Relaxed structures: P42/mbc PdSe(001) on F-43m ZnTe(100)

1 cell of PdSe(001) on 8 of ZnTe(100), with [010] along [001]; the film is strained by +4.5% and +4.5% in the plane and −5.4% along its normal. The learned potential PET-MAD placed the film on the substrate, for up to three pairs of terminations. DFT then relaxed up to 6 Å on each side of the interface, with the rest of the substrate held and the rest of the film rigid, and the same atoms of each slab alone.

The interface (84 Pd, 84 Se, 48 Te and 48 Zn atoms), relaxed in r2SCAN+rVV10:
264
Lattice="8.606 8.606 0 -8.606 8.606 0 0 0 53.76" pbc="T T F"
Zn -0.003 0.006 7.277
Te 0.002 2.439 7.325
Zn -4.306 4.308 7.277
Zn 4.3 4.308 7.277
Te 0.004 6.177 7.321
Te -4.301 6.742 7.325
Te 4.305 6.742 7.325
Zn -0.003 8.611 7.277
Te -4.299 10.48 7.321
Te 4.307 10.48 7.321
Te 0.002 11.045 7.325
Te 0.004 14.783 7.321
Zn -2.15 2.154 8.916
Zn -6.452 6.457 8.916
Zn -2.147 6.455 8.914
Zn 2.153 6.457 8.916
Zn -6.45 10.758 8.914
Zn -2.15 10.76 8.916
Zn 2.155 10.758 8.914
Zn -2.148 15.061 8.914
Te -2.165 4.304 10.452
Te 2.165 4.303 10.452
Te -6.468 8.607 10.452
Te -2.138 8.606 10.452
Te 2.138 8.607 10.452
Te 6.468 8.606 10.452
Te -2.165 12.911 10.452
Te 2.165 12.909 10.452
Zn 0 0 11.977
Zn -4.303 4.303 11.977
Zn 0 4.303 11.977
Zn 4.303 4.303 11.977
Zn -4.303 8.606 11.977
Zn 0 8.606 11.977
Zn 4.303 8.606 11.977
Zn 0 12.909 11.977
Te 0 2.151 13.498
Te -4.303 6.455 13.498
Te 0 6.455 13.498
Te 4.303 6.455 13.498
Te -4.303 10.758 13.498
Te 0 10.758 13.498
Te 4.303 10.758 13.498
Te 0 15.06 13.498
Zn -2.151 2.151 15.019
Zn 2.151 2.151 15.019
Zn -6.455 6.455 15.019
Zn -2.152 6.455 15.019
Zn 2.151 6.455 15.019
Zn 6.455 6.455 15.019
Zn -2.151 10.758 15.019
Zn 2.151 10.758 15.019
Te -2.151 4.303 16.541
Te 2.151 4.303 16.541
Te -6.455 8.606 16.541
Te -2.152 8.606 16.541
Te 2.152 8.606 16.541
Te 6.455 8.606 16.541
Te -2.152 12.909 16.541
Te 2.152 12.909 16.541
Zn 0 0 18.062
Zn -4.303 4.303 18.062
Zn 0 4.303 18.062
Zn 4.303 4.303 18.062
Zn -4.303 8.606 18.062
Zn 0 8.606 18.062
Zn 4.303 8.606 18.062
Zn 0 12.909 18.062
Te -4.371 6.456 19.516
Te -0.094 6.451 19.509
Te 0.046 2.162 19.613
Te 4.348 6.473 19.575
Te -4.286 10.749 19.63
Te 4.323 10.738 19.612
Te -0.003 10.765 19.573
Te 0.007 15.057 19.587
Zn 2.104 6.352 20.887
Zn -2.255 6.382 21.031
Zn -2.099 2.397 21.129
Zn 2.129 10.991 21.056
Zn 2.148 14.9 21.114
Zn -6.43 10.547 21.17
Zn -2.096 10.946 21.156
Zn -2.108 14.962 21.156
Te 2.161 4.349 22.524
Te -2.186 8.611 22.46
Te 6.672 8.7 22.504
Te 1.749 8.433 22.552
Te -2.419 4.418 22.694
Te -6.378 8.41 22.728
Te 2.401 12.891 22.744
Te -2.306 12.965 22.777
Zn -0.12 5.028 23.644
Zn 0.073 12.917 23.792
Zn 3.856 8.385 24.026
Pd -0.327 7.874 24.174
Pd 0.036 16.731 24.183
Zn -4.134 8.621 24.302
Pd 2.261 6.276 24.407
Pd 6.096 8.63 25.048
Se -2.26 7.823 25.833
Se 1.263 15.207 25.778
Se 3.221 4.535 25.854
Se 4.167 9.946 25.942
Se 0.991 11.503 25.861
Se -0.456 1.169 26.035
Se -0.426 4.383 26.009
Se -2.137 11.457 25.994
Pd -2.4 2.83 26.119
Se -4.104 4.638 26.114
Pd 1.454 2.826 26.154
Se 6.181 6.401 26.197
Se 1.236 7.651 26.174
Se -5.375 9.707 26.161
Pd -0.574 9.655 26.33
Pd -0.55 13.429 26.252
Pd 2.699 12.26 27.529
Pd -3.13 6.285 27.636
Pd -6.435 7.976 27.644
Pd 7.237 8.172 27.65
Pd 4.416 5.58 27.718
Pd 0.209 6.032 27.686
Pd 2.961 8.712 27.695
Pd -3.706 10.712 27.684
Se -4.263 4.635 29.128
Se 6.223 6.508 29.205
Se 1.209 7.75 29.212
Se -5.452 9.673 29.194
Se -0.597 1.21 29.329
Pd -2.505 2.834 29.3
Pd 1.33 2.817 29.342
Pd -0.537 9.557 29.34
Se 1.11 11.477 29.279
Pd -0.538 13.384 29.329
Se -0.581 4.436 29.356
Se -2.143 11.483 29.372
Se 3.066 4.608 29.512
Se -2.321 7.777 29.479
Se 4.345 9.655 29.495
Se 1.232 15.174 29.467
Pd -1.32 6.076 31.013
Pd 2.179 6.381 31.014
Pd 5.293 7.917 31.013
Pd -4.089 8.693 31.013
Pd 2.679 10.681 31.013
Pd -3.823 12.216 31.015
Pd 2.95 14.212 31.014
Pd 0.189 16.833 31.014
Se 3.106 4.649 32.532
Se -2.352 7.755 32.53
Se 4.361 9.647 32.53
Se 1.216 15.149 32.531
Se -0.561 1.229 32.684
Pd -2.49 2.837 32.679
Pd 1.348 2.856 32.686
Se -0.579 4.459 32.683
Pd -0.559 9.535 32.67
Se -2.184 11.446 32.669
Se 1.048 11.459 32.667
Pd -0.577 13.373 32.673
Se -4.266 4.631 32.821
Se 6.237 6.522 32.822
Se 1.234 7.774 32.82
Se -5.474 9.667 32.819
Pd 4.502 5.596 34.339
Pd 0.2 6.093 34.336
Pd -3.327 6.365 34.334
Pd -6.41 7.929 34.337
Pd 7.276 8.198 34.337
Pd 2.967 8.7 34.337
Pd -3.796 10.696 34.337
Pd 2.659 12.205 34.338
Se -4.264 4.631 35.856
Se 6.238 6.521 35.856
Se 1.235 7.773 35.855
Se -5.477 9.666 35.853
Se -0.562 1.228 35.993
Pd -2.487 2.836 35.995
Pd 1.35 2.854 35.991
Se -0.576 4.459 35.994
Pd -0.557 9.533 36.005
Se -2.185 11.445 36.008
Se 1.048 11.458 36.006
Pd -0.576 13.368 36.002
Se 3.105 4.647 36.145
Se -2.353 7.755 36.143
Se 4.362 9.648 36.144
Se 1.216 15.148 36.144
Pd -1.32 6.076 37.66
Pd 2.179 6.381 37.662
Pd 5.293 7.917 37.661
Pd -4.089 8.693 37.661
Pd 2.679 10.681 37.661
Pd -3.823 12.216 37.663
Pd 2.95 14.212 37.662
Pd 0.189 16.833 37.662
Se 3.106 4.649 39.18
Se -2.352 7.755 39.178
Se 4.361 9.647 39.178
Se 1.216 15.149 39.179
Se -0.561 1.229 39.332
Pd -2.49 2.837 39.328
Pd 1.348 2.856 39.334
Se -0.579 4.459 39.331
Pd -0.559 9.535 39.318
Se -2.184 11.446 39.317
Se 1.048 11.459 39.315
Pd -0.577 13.373 39.321
Se -4.266 4.631 39.469
Se 6.237 6.522 39.47
Se 1.234 7.774 39.468
Se -5.474 9.667 39.467
Pd 4.502 5.596 40.987
Pd 0.2 6.093 40.984
Pd -3.327 6.365 40.982
Pd -6.41 7.929 40.984
Pd 7.276 8.198 40.985
Pd 2.967 8.7 40.985
Pd -3.796 10.696 40.985
Pd 2.659 12.205 40.986
Se -0.532 1.488 42.313
Pd -2.487 2.951 42.516
Se -4.311 4.648 42.476
Se 6.255 6.502 42.513
Se 1.254 7.775 42.459
Se -5.536 9.705 42.509
Pd 1.417 2.997 42.598
Pd -0.484 9.537 42.591
Se -2.158 11.42 42.649
Se -0.579 4.574 42.689
Se -2.285 7.766 42.712
Se 4.413 9.692 42.741
Se 1.099 11.456 42.699
Pd -0.548 13.362 42.654
Se 1.173 15.132 42.818
Se 3.212 4.704 42.887
Pd -0.093 17.064 43.961
Pd -3.571 9.367 44.135
Pd 2.416 6.631 44.289
Pd 5.63 8.137 44.27
Pd -1.353 6.191 44.372
Pd 2.878 10.825 44.382
Pd 2.851 13.937 44.37
Pd -3.532 12.459 44.464
Pd -6.273 9.015 45.058
Pd -3.929 7.034 45.429
Pd -2.149 3.247 45.468
Pd 1.759 3.336 45.647
Pd -0.038 10.035 45.615
Se -0.179 1.664 45.657
Se 4.878 10.011 45.742
Pd -0.022 13.834 45.666
Se 2.089 8.596 45.752
Se 3.461 5.146 45.947
Se -1.894 8.341 45.94
Se -4.713 10.649 45.932
Se -1.592 12 46.028
Se -3.991 4.718 46.057
Se 6.677 6.823 46.09
Se 1.498 11.907 46.145
Se -0.227 4.813 46.157
Se -6.4 6.838 46.281
Pd 0.251 7.223 46.292
Pd 0.098 16.593 46.567

The strained slab of P42/mbc PdSe(001) alone (84 Pd and 84 Se atoms), relaxed in r2SCAN+rVV10:
168
Lattice="8.606 8.606 0 -8.606 8.606 0 0 0 34.56" pbc="T T F"
Pd 0.126 6.406 6.745
Se 1.9 8.007 6.704
Se 1.362 11.062 7.047
Se -2.031 7.41 7.111
Se -2.111 14.229 7.107
Se -0.311 0.858 7.166
Se 4.625 9.566 7.181
Se -1.828 10.97 7.176
Se 3.442 3.941 7.3
Pd -0.275 9.103 7.407
Se -5.247 9.237 7.389
Se -3.842 4.353 7.454
Se 1.828 14.377 7.458
Pd 1.589 2.389 7.636
Se -0.27 4.039 7.568
Pd -2.24 2.534 7.725
Pd -0.171 12.855 7.675
Pd -0.177 15.644 7.74
Pd 5.045 7.343 7.877
Pd 2.658 6.106 7.971
Pd -3.614 10.509 8.838
Pd 2.797 12.125 8.815
Pd 2.941 8.826 8.871
Pd -3.058 6.18 8.983
Pd -6.235 7.664 9.036
Pd 4.869 4.966 9.069
Pd 6.873 8.668 9.112
Pd 0.152 5.731 9.217
Se 1.202 7.707 10.407
Se -5.386 9.607 10.424
Se -4.25 4.588 10.493
Se 6.289 6.57 10.481
Pd -0.545 9.514 10.571
Se 1.112 11.418 10.576
Se -2.186 11.474 10.614
Pd -0.509 13.371 10.61
Se -0.487 1.237 10.746
Pd -2.482 2.775 10.712
Pd 1.444 2.76 10.673
Se 3.133 4.588 10.842
Se -2.334 7.755 10.782
Se 4.301 9.623 10.815
Se -0.537 4.275 10.921
Se 1.226 15.123 10.858
Pd -1.308 6.077 12.343
Pd 2.191 6.382 12.345
Pd 5.306 7.918 12.344
Pd -4.077 8.694 12.344
Pd 2.691 10.682 12.344
Pd -3.811 12.217 12.346
Pd 2.962 14.213 12.344
Pd 0.201 16.834 12.345
Se 3.118 4.65 13.863
Se -2.34 7.756 13.861
Se 4.373 9.648 13.86
Se 1.228 15.15 13.862
Se -0.549 1.23 14.015
Pd -2.477 2.837 14.01
Pd 1.36 2.857 14.016
Se -0.567 4.46 14.013
Pd -0.547 9.536 14
Se -2.171 11.447 14
Se 1.061 11.46 13.998
Pd -0.565 13.373 14.004
Se -4.254 4.632 14.152
Se 6.249 6.523 14.153
Se 1.246 7.775 14.151
Se -5.462 9.668 14.15
Pd 4.514 5.598 15.669
Pd 0.212 6.094 15.667
Pd -3.315 6.366 15.665
Pd -6.398 7.93 15.667
Pd 7.288 8.199 15.668
Pd 2.979 8.701 15.668
Pd -3.784 10.697 15.668
Pd 2.671 12.206 15.669
Se -4.252 4.633 17.186
Se 6.25 6.522 17.186
Se 1.247 7.774 17.185
Se -5.465 9.667 17.184
Se -0.549 1.229 17.324
Pd -2.475 2.837 17.326
Pd 1.362 2.855 17.322
Se -0.564 4.46 17.325
Pd -0.545 9.534 17.335
Se -2.173 11.446 17.338
Se 1.06 11.459 17.337
Pd -0.563 13.369 17.332
Se 3.118 4.648 17.476
Se -2.341 7.755 17.474
Se 4.375 9.649 17.474
Se 1.228 15.149 17.474
Pd -1.308 6.077 18.991
Pd 2.191 6.382 18.993
Pd 5.306 7.918 18.992
Pd -4.077 8.694 18.992
Pd 2.691 10.682 18.992
Pd -3.811 12.217 18.994
Pd 2.962 14.213 18.992
Pd 0.201 16.834 18.993
Se 3.118 4.65 20.511
Se -2.34 7.756 20.509
Se 4.373 9.648 20.508
Se 1.228 15.15 20.51
Pd -0.547 9.536 20.648
Se -2.171 11.447 20.648
Se 1.061 11.46 20.646
Se -0.549 1.23 20.663
Pd -2.477 2.837 20.658
Pd 1.36 2.857 20.664
Se -0.567 4.46 20.662
Pd -0.565 13.373 20.652
Se -4.254 4.632 20.8
Se 6.249 6.523 20.801
Se 1.246 7.775 20.799
Se -5.462 9.668 20.798
Pd 4.514 5.598 22.317
Pd 0.212 6.094 22.315
Pd -3.315 6.366 22.313
Pd -6.398 7.93 22.315
Pd 7.288 8.199 22.316
Pd 2.979 8.701 22.316
Pd -3.784 10.697 22.316
Pd 2.671 12.206 22.317
Se -0.52 1.489 23.644
Pd -2.474 2.952 23.846
Se -4.299 4.649 23.806
Se 6.267 6.503 23.844
Se 1.266 7.776 23.79
Se -5.524 9.706 23.84
Pd 1.429 2.998 23.929
Pd -0.472 9.538 23.922
Se -0.567 4.575 24.02
Se -2.273 7.766 24.042
Se -2.146 11.421 23.979
Se 1.111 11.457 24.029
Pd -0.536 13.363 23.985
Se 4.425 9.693 24.072
Se 1.186 15.133 24.148
Se 3.224 4.705 24.218
Pd -0.08 17.065 25.292
Pd -3.559 9.368 25.465
Pd 2.428 6.632 25.62
Pd 5.642 8.138 25.601
Pd -1.341 6.192 25.703
Pd 2.89 10.826 25.713
Pd 2.863 13.938 25.701
Pd -3.52 12.46 25.795
Pd -6.261 9.016 26.388
Pd -2.137 3.248 26.798
Pd -3.917 7.035 26.76
Pd -0.026 10.036 26.945
Se -0.167 1.665 26.988
Pd 1.772 3.337 26.978
Pd -0.01 13.835 26.997
Se 2.102 8.597 27.083
Se 4.891 10.012 27.073
Se 3.473 5.147 27.278
Se -1.882 8.342 27.27
Se -4.7 10.649 27.262
Se -3.979 4.719 27.387
Se 6.689 6.824 27.42
Se -1.58 12.001 27.358
Se -0.215 4.814 27.488
Se 1.51 11.908 27.476
Se -6.388 6.839 27.612
Pd 0.263 7.224 27.623
Pd 0.11 16.594 27.898

The interface (84 Pd, 84 Se, 48 Te and 48 Zn atoms), relaxed in r2SCAN+rVV10:
264
Lattice="8.606 8.606 0 -8.606 8.606 0 0 0 56" pbc="T T F"
Te 0.006 6.438 6.984
Te -4.298 10.741 6.984
Te 4.309 10.741 6.984
Te 0.006 15.044 6.984
Zn -1.569 6.461 8.911
Zn 1.576 6.464 8.916
Zn -5.872 10.764 8.911
Zn -2.727 10.767 8.916
Zn 2.734 10.764 8.911
Zn 5.879 10.767 8.916
Zn -1.569 15.067 8.911
Zn 1.576 15.07 8.916
Te -2.152 4.312 10.306
Te 2.153 4.307 10.305
Te -6.455 8.615 10.306
Te -2.15 8.61 10.305
Te 2.151 8.615 10.306
Te 6.456 8.61 10.305
Te -2.152 12.918 10.306
Te 2.153 12.913 10.305
Zn 0 0.021 11.845
Zn -4.303 4.324 11.845
Zn 0.001 4.281 11.842
Zn 4.303 4.324 11.845
Zn -4.302 8.584 11.842
Zn 0 8.627 11.845
Zn 4.304 8.584 11.842
Zn 0.001 12.887 11.842
Te 0 2.151 13.356
Te -4.303 6.455 13.356
Te 0 6.455 13.356
Te 4.303 6.455 13.356
Te -4.303 10.758 13.356
Te 0 10.758 13.356
Te 4.303 10.758 13.356
Te 0 15.06 13.356
Zn -2.151 2.151 14.878
Zn 2.151 2.151 14.878
Zn -6.455 6.455 14.878
Zn -2.152 6.455 14.878
Zn 2.151 6.455 14.878
Zn 6.455 6.455 14.878
Zn -2.151 10.758 14.878
Zn 2.151 10.758 14.878
Te -2.151 4.303 16.399
Te 2.151 4.303 16.399
Te -6.455 8.606 16.399
Te -2.152 8.606 16.399
Te 2.152 8.606 16.399
Te 6.455 8.606 16.399
Te -2.152 12.909 16.399
Te 2.152 12.909 16.399
Zn 0 0 17.92
Zn -4.303 4.303 17.92
Zn 0 4.303 17.92
Zn 4.303 4.303 17.92
Zn -4.303 8.606 17.92
Zn 0 8.606 17.92
Zn 4.303 8.606 17.92
Zn 0 12.909 17.92
Te 0 2.151 19.442
Te -4.303 6.455 19.442
Te 0 6.455 19.442
Te 4.303 6.455 19.442
Te -4.303 10.758 19.442
Te 0 10.758 19.442
Te 4.303 10.758 19.442
Te 0 15.06 19.442
Zn 6.465 6.48 20.918
Zn -2.168 10.748 20.934
Zn -6.444 10.754 20.905
Zn -2.148 6.386 20.959
Zn 2.129 6.503 20.96
Zn 6.417 10.78 21.011
Zn 2.18 10.88 21.016
Zn 2.138 14.96 20.98
Te 2.15 4.288 22.414
Te -6.369 8.606 22.386
Te -2.126 12.922 22.434
Te -2.087 8.582 22.465
Te 2.22 8.646 22.512
Te 6.517 8.57 22.5
Te -2.178 4.331 22.61
Te 2.387 12.957 22.626
Zn 0.114 12.461 23.68
Zn 0.16 0.52 23.83
Zn 0.053 3.662 23.836
Zn 4.328 4.755 23.778
Zn 0.04 9.23 23.833
Zn 4.412 7.963 23.885
Zn -4.194 8.295 23.902
Zn -3.578 4.671 24.9
Te -0.211 2.068 25.731
Te 3.785 6.288 25.695
Te 0.041 10.932 25.687
Te -5.157 7.163 25.913
Pd -3.94 5.19 27.193
Pd -2.202 11.182 27.153
Pd 5.517 5.538 27.526
Pd -4.147 8.853 27.638
Se -2.709 3.365 28.258
Se 0.905 6.812 28.27
Se -0.716 13.779 28.283
Se 0.852 3.729 28.395
Se 2.409 13.829 28.518
Pd -1.049 5.258 28.586
Se 7.612 8.81 28.607
Se -6.384 9.102 28.57
Se -0.699 9.967 28.64
Se 2.722 10.26 28.617
Se -4.053 11.858 28.567
Se -2.768 7.085 28.715
Se 4.265 7.287 28.707
Pd 0.789 15.706 28.737
Pd 0.896 11.875 28.822
Pd 2.72 5.271 28.858
Pd 0.26 1.901 29.981
Pd 1.806 8.379 29.998
Pd -2.289 12.96 30.013
Pd -4.431 5.832 30.112
Pd 4.488 11.117 30.124
Pd -4.879 10.13 30.197
Pd 6.039 7.878 30.251
Pd -1.888 8.727 30.331
Se 7.885 8.826 31.637
Se 2.829 9.996 31.64
Se 1.022 6.745 31.748
Se -2.704 6.794 31.699
Se -3.86 11.912 31.658
Se -0.642 13.684 31.736
Se 1.048 3.447 31.77
Pd -0.867 5.081 31.79
Pd 2.931 5.084 31.804
Pd 1.012 11.78 31.777
Se 2.62 13.68 31.829
Pd 1.001 15.599 31.767
Se -2.637 3.312 31.954
Se 4.704 6.845 32.031
Se -5.815 8.729 32.005
Se -0.742 10.032 32.04
Pd 1.801 1.83 33.499
Pd -4.033 7.833 33.498
Pd 0.267 8.332 33.497
Pd 3.798 8.604 33.497
Pd 6.885 10.171 33.497
Pd -2.497 10.947 33.497
Pd 4.268 12.939 33.496
Pd -2.187 14.448 33.498
Se -2.659 3.301 35.014
Se 4.734 6.87 35.015
Se -5.765 8.759 35.016
Se -0.767 10.015 35.013
Se 1.032 3.47 35.153
Pd -0.879 5.095 35.153
Pd 2.958 5.077 35.157
Se 1.045 6.702 35.151
Pd 1.028 11.77 35.163
Se -0.579 13.699 35.168
Se 2.65 13.681 35.166
Pd 1.048 15.607 35.169
Se -2.64 6.888 35.304
Se 7.858 8.785 35.303
Se 2.822 9.994 35.305
Se -3.892 11.891 35.306
Pd 0.282 1.858 36.821
Pd -4.321 5.854 36.82
Pd 6.121 7.85 36.82
Pd 1.791 8.312 36.822
Pd -1.714 8.62 36.821
Pd -4.818 10.156 36.822
Pd 4.557 10.932 36.818
Pd -2.216 12.93 36.821
Se -2.642 6.888 38.338
Se 7.858 8.783 38.337
Se 2.823 9.996 38.339
Se -3.893 11.892 38.339
Se 1.03 3.469 38.491
Pd -0.881 5.097 38.488
Pd 2.954 5.078 38.485
Se 1.044 6.701 38.49
Pd 1.027 11.773 38.479
Se -0.58 13.698 38.477
Se 2.651 13.684 38.478
Pd 1.046 15.61 38.475
Se -2.66 3.3 38.627
Se 4.734 6.87 38.627
Se -5.767 8.759 38.629
Se -0.766 10.016 38.627
Pd 1.801 1.83 40.147
Pd -4.033 7.833 40.146
Pd 0.267 8.332 40.145
Pd 3.798 8.604 40.145
Pd 6.885 10.171 40.145
Pd -2.497 10.947 40.145
Pd 4.268 12.939 40.144
Pd -2.187 14.448 40.146
Se -2.659 3.301 41.662
Se 4.734 6.87 41.663
Se -5.765 8.759 41.664
Se -0.767 10.015 41.661
Se 1.032 3.47 41.801
Pd -0.879 5.095 41.801
Pd 2.958 5.077 41.805
Se 1.045 6.702 41.799
Pd 1.028 11.77 41.811
Se -0.579 13.699 41.816
Se 2.65 13.681 41.814
Pd 1.048 15.607 41.817
Se -2.64 6.888 41.952
Se 7.858 8.785 41.951
Se 2.822 9.994 41.953
Se -3.892 11.891 41.954
Pd 0.282 1.858 43.468
Pd -4.321 5.854 43.468
Pd 6.121 7.85 43.468
Pd 1.791 8.312 43.469
Pd -1.714 8.62 43.468
Pd -4.818 10.156 43.47
Pd 4.557 10.932 43.466
Pd -2.216 12.93 43.469
Se -0.321 13.728 44.797
Se -2.639 6.907 44.943
Se 7.897 8.724 44.993
Se 2.839 9.948 44.959
Pd 1.143 11.773 44.999
Se -3.912 11.909 44.997
Se 1.006 3.496 45.133
Pd 2.948 5.105 45.138
Pd -0.877 5.17 45.075
Pd 1.188 15.677 45.082
Se -2.649 3.369 45.195
Se 1.042 6.753 45.182
Se -0.723 10.067 45.225
Se 2.766 13.681 45.172
Se 4.718 6.827 45.301
Se -5.71 8.865 45.371
Pd -1.957 14.167 46.445
Pd -1.047 2.083 46.618
Pd -3.784 8.069 46.773
Pd -2.277 11.284 46.754
Pd 2.045 2.122 46.948
Pd -4.223 4.301 46.856
Pd 0.411 8.531 46.866
Pd 3.523 8.504 46.854
Pd 7.207 7.986 47.541
Pd 5.226 10.331 47.913
Pd 1.439 12.111 47.951
Pd -0.379 5.616 48.098
Pd -7.078 7.413 48.131
Se -0.145 14.081 48.141
Pd 3.42 5.631 48.15
Se -1.818 7.743 48.236
Se -0.403 10.532 48.226
Se 0.234 0.941 48.415
Se -2.073 3.76 48.423
Se -5.269 9.115 48.431
Se 1.586 4.062 48.511
Se 2.91 10.268 48.54
Se 1.493 7.152 48.629
Se -3.591 12.331 48.573
Se 3.005 14.033 48.641
Pd -3.191 5.905 48.776
Se 5.029 7.859 48.765
Pd -2.427 14.357 49.051
